Relaxed structures: I41/amd Zr9S2(101) on R-3 ZnSnF6(01-12)

1 cell of Zr9S2(101) on 4 of ZnSnF6(01-12), with [010] along [2-1-10]; the film is strained by +2.2% and +1.8% in the plane and −1.6% along its normal. The learned potential PET-MAD placed the film on the substrate, for up to three pairs of terminations. DFT then relaxed up to 6 Å on each side of the interface, with the rest of the substrate held and the rest of the film rigid, and the same atoms of each slab alone.

The interface (120 F, 16 S, 20 Sn, 20 Zn and 72 Zr atoms), relaxed in r2SCAN+rVV10:
248
Lattice="-10.0001 0 0 -5 -10.9695 0 0 0 50.4" pbc="T T F"
F -11.791 -6.211 7.501
F -6.791 -6.211 7.501
F -6.791 -0.727 7.501
F -1.791 -0.727 7.501
F -14.153 -10.811 8.81
F -9.153 -10.811 8.81
F -13.511 -8.071 8.753
F -8.511 -8.071 8.753
F -9.153 -5.326 8.81
F -4.153 -5.326 8.81
F -8.511 -2.586 8.753
F -3.511 -2.586 8.753
Sn -12.523 -6.399 9.245
Sn -7.523 -6.399 9.245
Sn -7.523 -0.914 9.245
Sn -2.523 -0.914 9.245
Zn -9.989 -9.165 9.445
Zn -4.989 -9.165 9.445
Zn -9.989 -3.68 9.445
Zn -4.989 -3.68 9.445
F -11.631 -10.182 9.839
F -6.631 -10.182 9.839
F -10.963 -7.513 9.826
F -5.963 -7.513 9.826
F -11.631 -4.697 9.839
F -6.631 -4.697 9.839
F -5.963 -2.029 9.826
F -0.963 -2.029 9.826
F -8.174 -6.596 11.118
F -3.174 -6.596 11.118
F -8.174 -1.111 11.118
F -3.174 -1.111 11.118
F -14.212 -9.354 11.26
F -9.212 -9.354 11.26
F -9.212 -3.869 11.26
F -4.212 -3.869 11.26
F -11.593 -8.549 12.499
F -6.593 -8.549 12.499
F -10.874 -5.777 12.494
F -5.874 -5.777 12.494
F -6.593 -3.064 12.499
F -1.593 -3.064 12.499
F -5.874 -0.293 12.494
F -0.874 -0.293 12.494
Sn -10 -9.58 13.05
Sn -5 -9.58 13.05
Zn -12.5 -6.837 13.05
Zn -7.5 -6.837 13.05
Sn -10 -4.095 13.05
Sn -5 -4.095 13.05
Zn -7.5 -1.353 13.05
Zn -2.5 -1.353 13.05
F -13.391 -10.598 13.591
F -8.391 -10.598 13.591
F -9.13 -7.888 13.597
F -4.13 -7.888 13.597
F -8.391 -5.113 13.591
F -3.391 -5.113 13.591
F -9.13 -2.403 13.597
F -4.13 -2.403 13.597
F -10.739 -9.805 14.872
F -5.739 -9.805 14.872
F -11.761 -7.075 14.909
F -6.761 -7.075 14.909
F -10.739 -4.32 14.872
F -5.739 -4.32 14.872
F -6.761 -1.591 14.909
F -1.761 -1.591 14.909
F -13.37 -8.993 16.185
F -8.37 -8.993 16.185
F -9.109 -6.282 16.19
F -4.109 -6.282 16.19
F -8.37 -3.508 16.185
F -3.37 -3.508 16.185
F -9.109 -0.798 16.19
F -4.109 -0.798 16.19
Zn -10 -10.043 16.732
Zn -5 -10.043 16.732
Sn -12.5 -7.301 16.732
Sn -7.5 -7.301 16.732
Zn -10 -4.558 16.732
Zn -5 -4.558 16.732
Sn -7.5 -1.816 16.732
Sn -2.5 -1.816 16.732
F -10.891 -8.319 17.273
F -5.891 -8.319 17.273
F -11.63 -5.609 17.279
F -6.63 -5.609 17.279
F -10.891 -2.834 17.273
F -5.891 -2.834 17.273
F -6.63 -0.124 17.279
F -1.63 -0.124 17.279
F -14.261 -10.281 18.591
F -9.261 -10.281 18.591
F -13.239 -7.526 18.554
F -8.239 -7.526 18.554
F -9.261 -4.796 18.591
F -4.261 -4.796 18.591
F -8.239 -2.041 18.554
F -3.239 -2.041 18.554
F -11.609 -9.488 19.872
F -6.609 -9.488 19.872
F -10.87 -6.714 19.866
F -5.87 -6.714 19.866
F -11.609 -4.003 19.872
F -6.609 -4.003 19.872
F -5.87 -1.229 19.866
F -0.87 -1.229 19.866
Zn -7.466 -2.334 20.342
Sn -10.011 -10.511 20.402
Zn -7.478 -7.84 20.422
Sn -10.032 -5.035 20.386
Sn -4.976 -5.032 20.384
Zn -2.444 -2.221 20.387
Sn -4.933 -10.472 20.507
Zn -12.509 -7.734 20.54
F -8.438 -6.081 20.934
F -3.238 -5.826 20.885
F -9.149 -8.862 21.039
F -4.166 -3.308 20.968
F -3.421 -0.558 21
F -9.053 -3.465 21.089
F -8.206 -0.887 21.258
F -4.13 -8.057 21.603
F -1.711 -2.739 22.13
F -6.541 -2.734 22.217
F -10.648 -10.862 22.296
F -11.491 -8.021 22.277
F -6.973 -7.812 22.342
F -10.62 -5.361 22.302
F -5.555 -5.405 22.256
Zn -5.27 -7.348 23.09
Sn -7.803 -4.125 23.436
Zn -5.614 -1.503 23.434
Zn -10.458 -7.06 23.455
Sn -2.816 -3.782 23.503
F -0.826 -0.618 23.457
Sn -13.814 -10.957 23.558
F -3.754 -1.833 23.599
F -8.591 -2.259 23.938
F -5.337 -9.173 23.978
Sn -7.299 -10.166 24.104
F -3.927 -6.87 24.367
F -9.116 -6.297 24.636
F -6.074 -3.244 24.602
F -11.35 -3.215 24.862
F -6.372 -6.203 25.046
F -10.119 -8.541 25.055
F -11.528 -6.438 25.124
F -6.633 -0.813 25.05
F -12.726 -9.027 25.348
F -9.479 -10.888 25.585
F -2.221 -0.728 25.74
F -9.41 -0.185 25.698
F -6.812 -9.157 26.071
F -3.315 -4.947 26.05
F -7.933 -4.108 26.078
Zr -13.189 -7.117 26.304
F -4.252 -2.446 26.266
Zr -11.174 -10.028 26.415
Zn -10.994 -2.217 26.516
Zr -9.917 -6.978 26.555
Zr -6.452 -2.546 26.655
Zr -6.552 -5.736 27.011
F -10.554 -4.966 26.989
Zr -3.7 -0.707 27.447
Zr -8.94 -0.568 27.688
Zr -3.98 -4.044 27.792
S -9.181 -9.025 27.982
S -13.85 -8.927 27.992
Zr -8.997 -3.777 28.022
Zr -6.469 -9.188 28.127
Zr -11.512 -8.431 29.129
Zr -11.42 -5.492 29.091
Zr -6.338 -0.801 29.149
Zr -8.29 -6.855 29.209
Zr -4.655 -6.778 29.165
Zr -1.35 -1.449 29.225
Zr -6.458 -4.13 29.915
Zr -8.657 -9.877 30.361
Zr -14.224 -9.806 30.41
S -9.138 -4.733 30.449
S -3.674 -4.696 30.387
Zr -3.933 -2.1 30.575
Zr -8.86 -2.11 30.682
Zr -6.438 -7.858 31.384
Zr -11.397 -3.789 31.645
Zr -12.868 -7.069 31.748
Zr -10.023 -7.065 31.762
Zr -1.421 -0.428 31.941
Zr -11.422 -9.929 32.202
Zr -6.415 -2.066 32.581
S -8.714 -0.403 32.56
S -4.129 -0.402 32.555
Zr -8.102 -4.801 32.85
Zr -4.735 -4.8 32.847
Zr -8.279 -9.077 33.44
Zr -4.562 -9.074 33.437
Zr -9.733 -2.398 34.033
Zr -3.114 -2.397 34.029
S -9.132 -6.787 34.327
S -3.71 -6.788 34.326
Zr -11.424 -5.129 34.3
Zr -11.419 -8.232 34.68
Zr -6.421 -6.767 34.954
Zr -7.856 -0.127 35.139
Zr -4.98 -0.126 35.141
Zr -6.42 -3.418 35.155
Zr -6.418 -10.251 35.566
Zr -8.92 -5.018 36.202
Zr -3.921 -5.021 36.205
Zr -8.745 -8.352 36.498
Zr -4.098 -8.359 36.495
S -8.704 -2.446 36.459
S -4.136 -2.446 36.459
Zr -1.422 -2.925 36.852
Zr -11.42 -5.992 37.635
Zr -11.421 -9.829 37.673
Zr -9.569 -0.371 37.735
Zr -3.273 -0.373 37.739
Zr -6.426 -5.705 37.827
Zr -6.419 -1.896 37.795
Zr -6.418 -8.742 38.757
S -13.714 -9.239 38.995
S -9.124 -9.24 38.998
Zr -9.126 -3.327 38.968
Zr -3.716 -3.326 38.969
Zr -8.893 -6.641 39.326
Zr -3.947 -6.64 39.316
Zr -1.421 -1.504 39.951
Zr -11.415 -8.261 40.259
Zr -7.897 -0.59 40.29
Zr -4.948 -0.593 40.29
Zr -11.425 -4.847 40.573
Zr -6.425 -3.401 40.698
Zr -6.411 -6.63 41.152
S -8.758 -4.806 41.154
S -4.095 -4.811 41.152
Zr -8.326 -9.164 41.457
Zr -4.516 -9.159 41.455
Zr -9.489 -2.51 42.036
Zr -3.349 -2.521 42.035
Zr -12.994 -6.803 42.438
Zr -9.849 -6.802 42.438
Zr -11.413 -9.654 42.789
S -8.579 -0.222 42.89
S -4.26 -0.227 42.888
Zr -6.421 -1.621 42.962

The strained slab of I41/amd Zr9S2(101) alone (16 S and 72 Zr atoms), relaxed in r2SCAN+rVV10:
88
Lattice="-10.0001 0 0 -5 -10.9695 0 0 0 30.24" pbc="T T F"
Zr -12.84 -6.417 7.039
Zr -10.011 -6.417 7.039
Zr -6.437 -2.123 7.13
Zr -11.432 -9.72 7.383
Zr -6.433 -5.087 7.46
Zr -8.976 -0.392 7.92
Zr -3.895 -0.399 7.928
S -13.811 -8.672 8.034
S -9.052 -8.678 8.017
Zr -8.894 -3.522 8.205
Zr -3.968 -3.528 8.198
Zr -6.431 -9.057 8.583
Zr -8.299 -6.505 9.351
Zr -4.566 -6.501 9.36
Zr -11.429 -5.076 9.408
Zr -1.419 -1.137 9.387
Zr -11.439 -7.976 9.588
Zr -6.434 -0.628 9.695
Zr -6.427 -3.855 10.31
Zr -14.129 -9.536 10.575
Zr -8.744 -9.537 10.566
S -9.116 -4.439 10.721
S -3.737 -4.439 10.719
Zr -3.91 -1.832 10.949
Zr -8.945 -1.831 10.959
Zr -6.437 -7.615 11.563
Zr -12.889 -6.719 12.041
Zr -9.967 -6.721 12.037
Zr -11.427 -3.446 11.977
Zr -1.434 -0.079 12.216
Zr -11.435 -9.58 12.477
S -8.727 -0.054 12.835
S -4.142 -0.052 12.83
Zr -6.428 -1.717 12.856
Zr -8.115 -4.452 13.124
Zr -4.748 -4.451 13.122
Zr -8.292 -8.727 13.715
Zr -4.575 -8.725 13.712
Zr -9.746 -2.049 14.308
Zr -3.127 -2.048 14.304
S -9.144 -6.438 14.602
S -3.723 -6.439 14.601
Zr -11.437 -4.78 14.575
Zr -11.432 -7.883 14.955
Zr -6.433 -6.418 15.229
Zr -12.869 -10.748 15.414
Zr -9.992 -10.747 15.416
Zr -6.433 -3.069 15.43
Zr -6.431 -9.902 15.841
Zr -8.933 -4.668 16.477
Zr -3.934 -4.672 16.48
S -8.716 -2.096 16.734
S -4.149 -2.096 16.734
Zr -8.758 -8.003 16.772
Zr -4.111 -8.01 16.77
Zr -1.434 -2.576 17.127
Zr -11.434 -9.48 17.948
Zr -11.432 -5.643 17.91
Zr -9.582 -0.022 18.01
Zr -3.285 -0.023 18.014
Zr -6.438 -5.356 18.102
Zr -6.432 -1.547 18.07
Zr -6.43 -8.393 19.032
Zr -9.138 -2.978 19.243
Zr -3.729 -2.977 19.244
S -13.727 -8.89 19.27
S -9.137 -8.891 19.273
Zr -8.906 -6.292 19.601
Zr -3.96 -6.291 19.591
Zr -1.434 -1.155 20.226
Zr -11.428 -7.912 20.534
Zr -7.91 -0.24 20.565
Zr -4.961 -0.244 20.565
Zr -11.437 -4.498 20.848
Zr -6.437 -3.052 20.973
Zr -6.424 -6.281 21.427
S -8.771 -4.457 21.429
S -4.108 -4.462 21.427
Zr -8.338 -8.815 21.732
Zr -4.528 -8.809 21.73
Zr -9.502 -2.161 22.311
Zr -3.361 -2.172 22.31
Zr -9.862 -6.453 22.713
Zr -3.007 -6.454 22.713
Zr -11.426 -9.305 23.064
S -13.592 -10.842 23.165
S -9.272 -10.848 23.162
Zr -6.434 -1.271 23.237

The interface (120 F, 16 S, 20 Sn, 20 Zn and 72 Zr atoms), relaxed in r2SCAN+rVV10:
248
Lattice="-10.0001 0 0 -5 -10.9695 0 0 0 50.4" pbc="T T F"
F -11.791 -6.211 7.35
F -6.791 -6.211 7.35
F -6.791 -0.727 7.35
F -1.791 -0.727 7.35
F -13.511 -8.071 8.601
F -8.511 -8.071 8.601
F -8.511 -2.586 8.601
F -3.511 -2.586 8.601
F -14.153 -10.811 8.658
F -9.153 -10.811 8.658
F -9.153 -5.326 8.658
F -4.153 -5.326 8.658
Sn -12.523 -6.399 9.093
Sn -7.523 -6.399 9.093
Sn -7.523 -0.914 9.093
Sn -2.523 -0.914 9.093
Zn -9.989 -9.165 9.294
Zn -4.989 -9.165 9.294
Zn -9.989 -3.68 9.294
Zn -4.989 -3.68 9.294
F -11.631 -10.182 9.687
F -6.631 -10.182 9.687
F -10.963 -7.513 9.675
F -5.963 -7.513 9.675
F -11.631 -4.697 9.687
F -6.631 -4.697 9.687
F -5.963 -2.029 9.675
F -0.963 -2.029 9.675
F -8.174 -6.596 10.967
F -3.174 -6.596 10.967
F -8.174 -1.111 10.967
F -3.174 -1.111 10.967
F -14.212 -9.354 11.109
F -9.212 -9.354 11.109
F -9.212 -3.869 11.109
F -4.212 -3.869 11.109
F -11.593 -8.549 12.348
F -6.593 -8.549 12.348
F -10.874 -5.777 12.342
F -5.874 -5.777 12.342
F -6.593 -3.064 12.348
F -1.593 -3.064 12.348
F -5.874 -0.293 12.342
F -0.874 -0.293 12.342
Sn -10 -9.58 12.898
Sn -5 -9.58 12.898
Zn -12.5 -6.837 12.898
Zn -7.5 -6.837 12.898
Sn -10 -4.095 12.898
Sn -5 -4.095 12.898
Zn -7.5 -1.353 12.898
Zn -2.5 -1.353 12.898
F -13.391 -10.598 13.44
F -8.391 -10.598 13.44
F -9.13 -7.888 13.445
F -4.13 -7.888 13.445
F -8.391 -5.113 13.44
F -3.391 -5.113 13.44
F -9.13 -2.403 13.445
F -4.13 -2.403 13.445
F -10.739 -9.805 14.721
F -5.739 -9.805 14.721
F -10.739 -4.32 14.721
F -5.739 -4.32 14.721
F -11.761 -7.075 14.758
F -6.761 -7.075 14.758
F -6.761 -1.591 14.758
F -1.761 -1.591 14.758
F -13.37 -8.993 16.033
F -8.37 -8.993 16.033
F -9.109 -6.282 16.039
F -4.109 -6.282 16.039
F -8.37 -3.508 16.033
F -3.37 -3.508 16.033
F -9.109 -0.798 16.039
F -4.109 -0.798 16.039
Zn -10 -10.043 16.58
Zn -5 -10.043 16.58
Sn -12.5 -7.301 16.58
Sn -7.5 -7.301 16.58
Zn -10 -4.558 16.58
Zn -5 -4.558 16.58
Sn -7.5 -1.816 16.58
Sn -2.5 -1.816 16.58
F -10.891 -8.319 17.122
F -5.891 -8.319 17.122
F -11.63 -5.609 17.127
F -6.63 -5.609 17.127
F -10.891 -2.834 17.122
F -5.891 -2.834 17.122
F -6.63 -0.124 17.127
F -1.63 -0.124 17.127
F -14.261 -10.281 18.44
F -9.261 -10.281 18.44
F -13.239 -7.526 18.403
F -8.239 -7.526 18.403
F -9.261 -4.796 18.44
F -4.261 -4.796 18.44
F -8.239 -2.041 18.403
F -3.239 -2.041 18.403
F -11.609 -9.488 19.721
F -6.609 -9.488 19.721
F -10.87 -6.714 19.715
F -5.87 -6.714 19.715
F -11.609 -4.003 19.721
F -6.609 -4.003 19.721
F -5.87 -1.229 19.715
F -0.87 -1.229 19.715
Sn -10.004 -10.503 20.238
Sn -5.021 -10.509 20.24
Zn -12.505 -7.757 20.259
Zn -7.527 -7.747 20.253
Sn -10.018 -5.019 20.284
Sn -5.007 -5.033 20.257
Zn -7.494 -2.293 20.25
Zn -2.52 -2.292 20.271
F -4.111 -8.866 20.817
F -9.136 -8.831 20.81
F -8.401 -6.025 20.806
F -3.405 -6.041 20.807
F -4.141 -3.351 20.821
F -9.127 -3.324 20.757
F -3.397 -0.546 20.793
F -8.45 -0.592 20.917
F -1.552 -2.644 21.946
F -6.639 -8.091 21.951
F -10.656 -10.702 22.102
F -11.802 -7.896 22.095
F -5.724 -5.268 22.096
F -6.703 -2.398 22.07
F -5.582 -10.841 22.151
F -10.669 -5.309 22.165
F -8.583 -4.231 23.252
F -3.644 -1.766 23.263
F -13.111 -9.859 23.399
Zn -9.227 -0.428 23.431
F -7.91 -10.031 23.549
F -8.886 -7.322 23.463
F -3.338 -4.468 23.577
F -4.3 -7.099 23.693
Zn -4.547 -0.106 23.68
Sn -7.025 -8.208 23.947
Sn -6.814 -3.349 23.859
Sn -2.05 -2.882 23.923
Sn -12.407 -8.034 24.028
Zn -9.694 -5.647 24.009
Zn -4.982 -5.315 24.156
F -8.259 -1.876 24.154
F -5.668 -1.43 24.705
F -10.293 -9.689 24.834
F -5.231 -10.849 25.007
F -11.254 -5.298 25.2
F -8.273 -5.484 25.504
F -10.11 -7.328 25.91
F -5.338 -5.634 26.081
F -3.655 -2.999 26.143
F -6.896 -2.996 26.22
F -10.098 -2.252 26.26
F -8.087 -8.481 26.406
F -3.598 -7.304 26.86
Zr -5.221 -1.681 26.861
Zr -10.094 -9.499 26.969
S -2.895 -0.246 26.956
S -7.426 -0.018 26.994
Zr -0.162 -0.12 27.109
Zr -11.569 -6.436 27.186
Zr -8.509 -6.523 27.311
Zr -1.906 -2.616 27.62
Zr -8.426 -2.558 27.704
Zr -5.247 -6.357 28.122
Zr -7.058 -8.96 28.33
Zr -13.255 -8.887 28.347
S -7.424 -4.676 28.727
S -2.877 -4.7 28.685
Zr -10.152 -4.784 29.41
Zr -5.16 -3.46 29.46
Zr -6.656 -0.438 29.505
Zr -3.638 -0.415 29.482
Zr -10.18 -8.059 29.563
Zr -10.184 -1.167 29.907
Zr -12.751 -6.466 30.511
Zr -7.575 -6.473 30.536
S -12.418 -9.084 30.809
S -7.867 -9.074 30.809
Zr -7.941 -3.161 30.888
Zr -2.379 -3.167 30.861
Zr -5.14 -8.579 31.048
Zr -5.156 -5.541 32.001
Zr -5.157 -1.704 32.038
Zr -8.305 -0.193 32.101
Zr -2.009 -0.191 32.105
Zr -10.155 -9.637 32.161
Zr -10.162 -5.828 32.193
Zr -10.154 -2.754 32.976
Zr -12.838 -8.158 33.33
Zr -7.472 -8.163 33.33
S -7.438 -2.265 33.37
S -2.873 -2.265 33.372
Zr -7.654 -4.841 33.618
Zr -2.659 -4.837 33.628
Zr -5.161 -10.075 34.26
Zr -11.592 -10.912 34.687
Zr -8.722 -10.913 34.688
Zr -5.157 -3.228 34.676
Zr -5.157 -6.578 34.886
Zr -10.159 -8.046 35.147
S -12.45 -6.603 35.505
S -7.865 -6.605 35.5
Zr -10.151 -4.94 35.526
Zr -8.471 -2.206 35.792
Zr -1.838 -2.205 35.795
Zr -13.298 -8.902 36.382
Zr -7.015 -8.899 36.385
Zr -6.85 -4.609 36.974
Zr -3.469 -4.608 36.978
Zr -5.16 -1.877 37.245
S -7.446 -0.218 37.271
S -2.867 -0.219 37.272
Zr -10.155 -9.743 37.625
Zr -0.157 -0.239 37.899
Zr -11.612 -6.919 38.073
Zr -8.699 -6.92 38.076
Zr -10.153 -3.6 38.113
Zr -5.157 -7.827 38.598
Zr -7.598 -1.997 39.179
Zr -2.713 -2 39.177
S -7.9 -4.608 39.359
S -2.41 -4.608 39.359
Zr -12.853 -9.677 39.46
Zr -7.464 -9.677 39.46
Zr -5.157 -4.195 39.696
Zr -10.158 -8.222 40.574
Zr -10.153 -5.278 40.718
Zr -7.016 -6.644 40.772
Zr -3.302 -6.646 40.764
Zr -10.154 -1.342 40.788
Zr -5.154 -1.666 41.261
Zr -5.154 -9.223 41.505
Zr -7.662 -3.698 41.818
Zr -2.658 -3.7 41.815
S -12.446 -8.85 41.958
S -7.872 -8.847 41.956
Zr -7.747 -0.45 42.099
Zr -2.564 -0.442 42.103
Zr -5.155 -4.853 42.634
Zr -10.154 -9.634 43.042
Zr -11.546 -6.667 43.078
Zr -8.777 -6.673 43.086

The strained slab of I41/amd Zr9S2(101) alone (16 S and 72 Zr atoms), relaxed in r2SCAN+rVV10:
88
Lattice="-10.0001 0 0 -5 -10.9695 0 0 0 30.24" pbc="T T F"
S -7.385 -0.133 7.003
S -2.88 -0.136 7
Zr -5.133 -1.483 7.075
Zr -10.128 -9.495 7.187
Zr -0.133 -0.099 7.258
Zr -11.698 -6.685 7.496
Zr -8.562 -6.684 7.492
Zr -8.299 -2.506 7.881
Zr -1.949 -2.499 7.872
Zr -13.221 -8.971 8.473
Zr -7.037 -8.97 8.472
Zr -5.137 -6.483 8.639
S -7.477 -4.717 8.833
S -2.777 -4.707 8.828
Zr -5.124 -3.328 9.356
Zr -10.129 -4.812 9.504
Zr -6.65 -0.46 9.614
Zr -3.6 -0.466 9.614
Zr -10.128 -8.106 9.718
Zr -10.131 -1.208 9.992
Zr -12.685 -6.502 10.656
Zr -7.573 -6.506 10.664
S -12.425 -9.123 10.958
S -7.828 -9.123 10.957
Zr -7.902 -3.195 11.003
Zr -2.355 -3.195 11.006
Zr -5.126 -8.621 11.188
Zr -5.13 -5.594 12.136
Zr -5.131 -1.757 12.174
Zr -8.279 -0.246 12.236
Zr -1.983 -0.244 12.24
Zr -10.129 -9.69 12.297
Zr -10.135 -5.881 12.329
Zr -10.128 -2.807 13.112
Zr -12.812 -8.211 13.465
Zr -7.446 -8.216 13.465
S -7.412 -2.318 13.506
S -2.847 -2.318 13.507
Zr -7.628 -4.894 13.754
Zr -2.633 -4.89 13.764
Zr -5.135 -10.127 14.395
Zr -11.566 -10.965 14.822
Zr -8.696 -10.966 14.823
Zr -5.13 -3.281 14.811
Zr -5.131 -6.631 15.022
Zr -10.132 -8.099 15.282
S -12.424 -6.656 15.641
S -7.839 -6.657 15.636
Zr -10.125 -4.993 15.662
Zr -8.445 -2.259 15.927
Zr -1.812 -2.258 15.93
Zr -13.272 -8.955 16.517
Zr -6.989 -8.952 16.52
Zr -6.824 -4.662 17.11
Zr -3.443 -4.661 17.114
Zr -5.134 -1.93 17.38
S -7.42 -0.271 17.407
S -2.841 -0.272 17.407
Zr -10.129 -9.796 17.761
Zr -10.131 -0.292 18.034
Zr -11.586 -6.972 18.208
Zr -8.673 -6.973 18.211
Zr -10.127 -3.653 18.248
Zr -5.131 -7.88 18.734
Zr -2.687 -2.053 19.313
Zr -7.572 -2.05 19.314
S -7.874 -4.661 19.494
S -2.384 -4.661 19.494
Zr -12.827 -9.73 19.595
Zr -7.438 -9.73 19.595
Zr -5.131 -4.248 19.831
Zr -10.132 -8.275 20.71
Zr -6.99 -6.697 20.908
Zr -3.276 -6.699 20.899
Zr -10.127 -5.331 20.853
Zr -10.128 -1.395 20.923
Zr -5.128 -1.719 21.396
Zr -5.128 -9.276 21.641
Zr -7.636 -3.751 21.953
Zr -2.632 -3.753 21.95
S -12.42 -8.902 22.093
S -7.846 -8.9 22.091
Zr -7.721 -0.502 22.235
Zr -2.538 -0.495 22.238
Zr -5.129 -4.906 22.77
Zr -10.128 -9.687 23.177
Zr -11.52 -6.72 23.214
Zr -8.75 -6.726 23.221
